Relaxed structures: Fm-3m CoSi2(110) on Pnma Ni2Ge(100)

4 cells of CoSi2(110) on 3 of Ni2Ge(100), with [1-10] along [010]; the film is strained by +1.2% and +0.9% in the plane and −1.0% along its normal. The learned potential PET-MAD placed the film on the substrate, for up to three pairs of terminations. DFT then relaxed up to 6 Å on each side of the interface, with the rest of the substrate held and the rest of the film rigid, and the same atoms of each slab alone.

The interface (28 Co, 30 Ge, 60 Ni and 56 Si atoms), relaxed in r2SCAN+rVV10:
174
Lattice="3.7867 0 0 0 21.4954 0 0 0 38.4" pbc="T T F"
Ni 0.948 4.961 6.963
Ni 0.948 12.126 6.963
Ni 0.948 19.292 6.963
Ge 0.951 2.664 7.431
Ge 2.842 6.236 7.42
Ge 0.951 9.829 7.431
Ge 2.842 13.401 7.42
Ge 0.951 16.994 7.431
Ge 2.842 20.567 7.42
Ni 0.949 0.337 7.639
Ni 0.949 7.502 7.639
Ni 0.949 14.667 7.639
Ni 2.843 3.946 8.17
Ni 2.843 11.111 8.17
Ni 2.843 18.276 8.17
Ni 2.842 1.528 8.752
Ni 2.842 8.694 8.752
Ni 2.842 15.859 8.752
Ni 0.951 5.56 9.299
Ni 0.951 12.725 9.299
Ni 0.951 19.89 9.299
Ni 0.948 3.068 9.836
Ni 0.948 10.233 9.836
Ni 0.948 17.398 9.836
Ge 0.949 0.721 10.005
Ge 0.949 7.886 10.005
Ge 0.949 15.051 10.005
Ge 2.842 4.358 10.444
Ge 2.842 11.523 10.444
Ge 2.842 18.689 10.444
Ni 2.843 6.694 10.668
Ni 2.843 13.859 10.668
Ni 2.843 21.024 10.668
Ni 2.839 2.033 11.295
Ni 2.839 9.198 11.295
Ni 2.839 16.363 11.295
Ni 0.948 5.095 11.768
Ni 0.948 12.26 11.768
Ni 0.948 19.425 11.768
Ni 0.947 0.43 12.377
Ni 0.947 7.595 12.377
Ni 0.947 14.76 12.377
Ge 0.947 2.772 12.571
Ge 0.947 9.937 12.571
Ge 0.947 17.102 12.571
Ge 2.84 6.354 12.971
Ge 2.84 13.52 12.971
Ge 2.84 20.685 12.971
Ni 2.84 4.013 13.165
Ni 2.84 11.178 13.165
Ni 2.84 18.343 13.165
Ni 2.84 1.499 13.774
Ni 2.839 8.652 13.844
Ni 2.84 15.786 13.869
Ni 0.946 5.714 14.304
Ni 0.947 12.869 14.338
Ni 0.947 19.954 14.298
Ni 0.945 3.151 14.851
Ni 0.945 10.327 14.871
Ni 0.945 17.429 14.878
Ge 0.946 0.795 15.006
Ge 0.946 8.021 15.158
Ge 0.946 15.129 15.245
Ge 2.838 4.402 15.464
Ge 2.839 11.538 15.531
Ge 2.839 18.67 15.518
Ni 2.839 6.735 15.749
Ni 2.84 21.017 15.674
Ni 2.84 13.851 15.858
Ni 2.838 2.108 16.204
Ni 2.838 9.308 16.367
Ni 2.839 16.438 16.367
Ni 0.945 4.921 16.805
Ni 0.945 12.06 16.943
Ni 0.945 19.241 16.878
Ni 0.946 0.334 17.24
Ni 0.944 7.411 17.38
Ni 0.947 14.644 17.546
Ge 0.944 2.626 17.675
Ge 2.837 6.08 18.037
Ge 0.944 9.699 17.999
Ge 0.945 17.062 17.983
Ge 2.839 20.623 18.03
Ge 2.84 13.355 18.18
Ni 2.838 3.837 18.306
Ni 2.838 1.377 18.526
Ni 2.837 11.007 18.524
Ni 2.837 18.393 18.544
Ni 2.837 8.314 18.685
Ni 2.839 15.787 18.727
Co 0.942 2.614 20.161
Co 0.938 13.424 20.169
Co 0.942 18.614 20.335
Co 0.942 8.146 20.365
Si 2.835 3.977 20.483
Si 2.835 6.882 20.544
Si 2.835 9.556 20.499
Si 2.832 12.088 20.517
Si 2.835 17.262 20.517
Si 2.835 19.904 20.506
Si 2.834 1.302 20.624
Si 2.831 14.648 20.594
Si 0.941 3.975 22.201
Co 2.834 5.348 22.182
Si 0.941 6.715 22.238
Si 0.939 12.089 22.249
Si 0.941 20.028 22.235
Co 2.834 21.384 22.237
Si 0.941 1.258 22.266
Si 0.94 9.403 22.285
Co 2.833 10.776 22.318
Si 0.939 14.692 22.285
Co 2.832 15.996 22.342
Si 0.94 17.362 22.281
Si 2.834 1.29 24.13
Co 0.94 2.638 24.067
Si 2.834 3.98 24.104
Si 2.833 6.675 24.112
Co 0.94 8.009 24.108
Si 2.833 9.336 24.126
Co 0.939 13.377 24.112
Si 2.833 17.427 24.14
Co 0.94 18.739 24.112
Si 2.833 20.066 24.133
Si 2.833 12.068 24.18
Si 2.833 14.678 24.191
Si 0.939 1.271 25.98
Si 0.94 3.988 25.981
Co 2.833 5.316 25.981
Si 0.939 6.645 25.98
Si 0.94 9.361 25.981
Co 2.833 10.69 25.981
Si 0.939 12.019 25.98
Si 0.94 14.735 25.981
Co 2.833 16.064 25.981
Si 0.939 17.393 25.98
Si 0.94 20.109 25.981
Co 2.833 21.437 25.981
Si 2.833 1.305 27.815
Co 0.938 2.629 27.838
Si 2.833 3.958 27.816
Si 2.833 6.679 27.815
Co 0.938 8.003 27.838
Si 2.833 9.332 27.816
Si 2.833 12.053 27.815
Co 0.938 13.377 27.838
Si 2.833 14.706 27.816
Si 2.833 17.427 27.815
Co 0.938 18.751 27.838
Si 2.833 20.08 27.816
Si 0.94 1.28 29.686
Si 0.94 3.985 29.686
Co 2.833 5.318 29.689
Si 0.94 6.654 29.686
Si 0.94 9.358 29.686
Co 2.833 10.692 29.689
Si 0.94 12.027 29.686
Si 0.94 14.732 29.686
Co 2.833 16.066 29.689
Si 0.94 17.401 29.686
Si 0.94 20.106 29.686
Co 2.833 21.44 29.689
Si 2.831 1.379 31.444
Si 2.832 3.881 31.438
Si 2.831 6.753 31.444
Si 2.832 9.255 31.438
Si 2.831 12.127 31.444
Si 2.832 14.629 31.438
Si 2.831 17.501 31.444
Si 2.832 20.003 31.438
Co 0.936 2.631 31.498
Co 0.936 8.005 31.498
Co 0.936 13.379 31.498
Co 0.936 18.753 31.498

The strained slab of Fm-3m CoSi2(110) alone (28 Co and 56 Si atoms), relaxed in r2SCAN+rVV10:
84
Lattice="3.7867 0 0 0 21.4954 0 0 0 25.6" pbc="T T F"
Co 0.938 2.702 7.244
Co 0.938 7.908 7.244
Co 0.938 13.445 7.235
Co 0.938 18.66 7.235
Si 2.832 1.446 7.327
Si 2.832 4.071 7.326
Si 2.832 6.54 7.326
Si 2.832 9.165 7.327
Si 2.832 12.187 7.325
Si 2.831 14.81 7.316
Si 2.832 17.296 7.317
Si 2.832 19.919 7.325
Si 0.938 1.278 9.049
Si 0.938 9.332 9.049
Co 2.832 10.679 8.989
Si 0.938 12.027 9.048
Si 0.938 20.078 9.048
Co 2.832 21.426 8.989
Si 0.938 3.977 9.126
Si 0.938 6.633 9.126
Si 0.938 14.723 9.118
Si 0.938 17.383 9.118
Co 2.832 5.305 9.277
Co 2.832 16.053 9.252
Si 2.832 1.25 10.921
Co 0.938 2.564 10.946
Co 0.938 8.046 10.946
Si 2.832 9.359 10.921
Si 2.832 12.004 10.922
Co 0.938 13.318 10.944
Co 0.938 18.787 10.944
Si 2.832 20.101 10.922
Si 2.832 3.842 10.999
Si 2.832 6.768 10.999
Si 2.832 14.603 10.992
Si 2.832 17.503 10.992
Si 0.938 1.26 12.802
Si 0.939 3.976 12.802
Co 2.832 5.304 12.802
Si 0.938 6.633 12.802
Si 0.939 9.35 12.802
Co 2.832 10.678 12.802
Si 0.938 12.007 12.802
Si 0.939 14.724 12.802
Co 2.832 16.052 12.802
Si 0.938 17.381 12.802
Si 0.939 20.098 12.802
Co 2.832 21.426 12.802
Si 2.831 1.294 14.636
Si 2.831 3.947 14.638
Si 2.831 6.667 14.636
Si 2.831 9.321 14.638
Si 2.831 12.041 14.636
Si 2.831 14.695 14.638
Si 2.831 17.415 14.636
Si 2.831 20.069 14.638
Co 0.936 2.618 14.66
Co 0.936 7.992 14.66
Co 0.936 13.366 14.66
Co 0.936 18.74 14.66
Si 0.939 1.268 16.508
Si 0.939 3.973 16.508
Co 2.831 5.307 16.51
Si 0.939 6.642 16.508
Si 0.939 9.347 16.508
Co 2.831 10.681 16.51
Si 0.939 12.016 16.508
Si 0.939 14.721 16.508
Co 2.831 16.054 16.51
Si 0.939 17.39 16.508
Si 0.939 20.095 16.508
Co 2.831 21.428 16.51
Si 2.83 1.368 18.265
Co 0.935 2.62 18.319
Si 2.83 3.87 18.259
Si 2.83 6.742 18.265
Co 0.935 7.994 18.319
Si 2.83 9.244 18.259
Si 2.83 12.115 18.265
Co 0.935 13.368 18.319
Si 2.83 14.618 18.259
Si 2.83 17.489 18.265
Co 0.935 18.741 18.319
Si 2.83 19.991 18.259
